Relaxed point defects in Na4Mn2Si3O10 (C2/c)

Each is one defect in a periodic cell, named by the atoms that it adds and removes. Nearby atoms may have rearranged, and its site needn't be the most stable one. Unless it was free, the lattice is the bulk crystal's, which may come from another functional.

One O vacancy (Mn12Na24O59Si18, net moment 60 μB), relaxed in r2SCAN+U:
113
Lattice="9.7565 0 0.0947 -4.8783 -8.693 -0.0473 -7.0432 0 -17.1021" pbc="T T T"
O -7.722 -7.74 -16.296
O -2.803 -4.843 -16.274
O -7.631 -1.899 -16.301
Na -4.717 -6.227 -15.978
Na -4.737 -0.442 -15.99
O -4.387 -8.466 -15.878
O -9.305 -5.57 -15.893
Na 0.21 -3.309 -15.939
O -4.369 -2.678 -15.86
Mn -1.49 -6.339 -15.654
Mn -6.322 -3.462 -15.687
Mn -1.468 -0.567 -15.651
Si -8.007 -6.409 -15.396
Si -3.081 -3.519 -15.35
Si 1.787 -0.583 -15.302
O -6.692 -5.491 -15.183
O -1.762 -2.602 -15.155
O -1.797 -8.322 -15.097
O -8.513 -6.983 -13.893
O -3.553 -4.121 -13.858
O 1.295 -1.183 -13.812
O -6.543 -3.043 -13.586
O -1.702 -0.153 -13.548
Na -5.889 -5.157 -12.986
Na -1.104 -8.049 -12.886
Si -2.712 -5.25 -12.892
Na -1.1 -2.286 -12.933
Si -7.723 -8.008 -12.849
Si 2.063 -2.208 -12.755
Na -4.598 -8.085 -12.652
Na -4.538 -2.292 -12.689
Na 0.335 -5.136 -12.582
O -3.928 -5.996 -12.101
O -3.993 -0.15 -12.066
O 0.908 -3.038 -12.025
O -6.937 -6.991 -11.803
O -1.997 -4.175 -11.776
O 2.831 -1.195 -11.694
O -3.84 -2.634 -10.51
O -3.871 -8.425 -10.446
O 1.019 -5.508 -10.403
Si -7.422 -6.427 -10.29
Si -2.529 -3.563 -10.294
Si 2.332 -0.635 -10.185
Mn -4.175 -6.382 -9.991
Mn -4.187 -0.605 -9.964
Mn 0.693 -3.48 -9.908
O -6.13 -5.598 -9.782
O -1.258 -2.707 -9.759
O -1.26 -8.491 -9.721
Na -5.791 -3.362 -9.653
Na -0.938 -6.253 -9.602
Na -0.945 -0.467 -9.598
O -7.711 -7.767 -9.403
O -2.832 -4.871 -9.36
O 2.059 -1.978 -9.297
O -4.143 -6.772 -7.758
O 0.724 -3.864 -7.701
O 5.618 -0.981 -7.67
Na -1.159 -8.28 -7.457
Na -6.033 -5.386 -7.516
Na -1.176 -2.487 -7.487
O -0.841 -6.042 -7.328
O 4.044 -3.15 -7.284
O -0.84 -0.251 -7.329
Mn -2.793 -5.253 -7.155
Mn 2.088 -8.148 -7.103
Mn 2.092 -2.359 -7.096
Si -4.431 -8.107 -6.865
Si 0.444 -5.205 -6.813
Si 5.327 -2.312 -6.768
O 1.766 -6.117 -6.606
O -3.112 -3.223 -6.64
O 1.764 -0.329 -6.597
O -4.929 -7.537 -5.357
O -0.049 -4.642 -5.302
O 4.823 -1.731 -5.268
O 1.847 -8.56 -4.984
O -3.029 -5.665 -5.03
O 1.863 -2.78 -4.976
Na 2.436 -6.442 -4.395
Na -2.427 -3.549 -4.44
Na 2.437 -0.654 -4.387
Si -4.179 -6.504 -4.3
Si 0.705 -3.61 -4.246
Si 5.575 -0.706 -4.204
Na -1.054 -6.448 -4.112
Na 3.844 -3.55 -4.073
Na -1.054 -0.656 -4.13
O -0.463 -8.57 -3.52
O 4.415 -5.676 -3.477
O -0.452 -2.771 -3.522
O -3.41 -7.511 -3.228
O 1.461 -4.624 -3.173
O 6.343 -1.721 -3.138
O -0.371 -6.103 -1.896
O 4.531 -3.216 -1.861
O -0.37 -0.301 -1.921
Si -3.927 -8.09 -1.735
Si 0.949 -5.193 -1.673
Si 5.839 -2.29 -1.634
Mn -0.704 -8.135 -1.404
Mn 4.181 -5.244 -1.369
Mn -0.676 -2.327 -1.409
O 2.227 -0.242 -1.162
O 2.231 -6.027 -1.148
Na -2.325 -5.353 -1.079
O 7.13 -3.108 -1.102
Na 2.557 -8.261 -1.045
Na 2.579 -2.475 -1.03
O 0.66 -3.854 -0.781
O 5.54 -6.758 -0.737
O 5.533 -0.952 -0.747
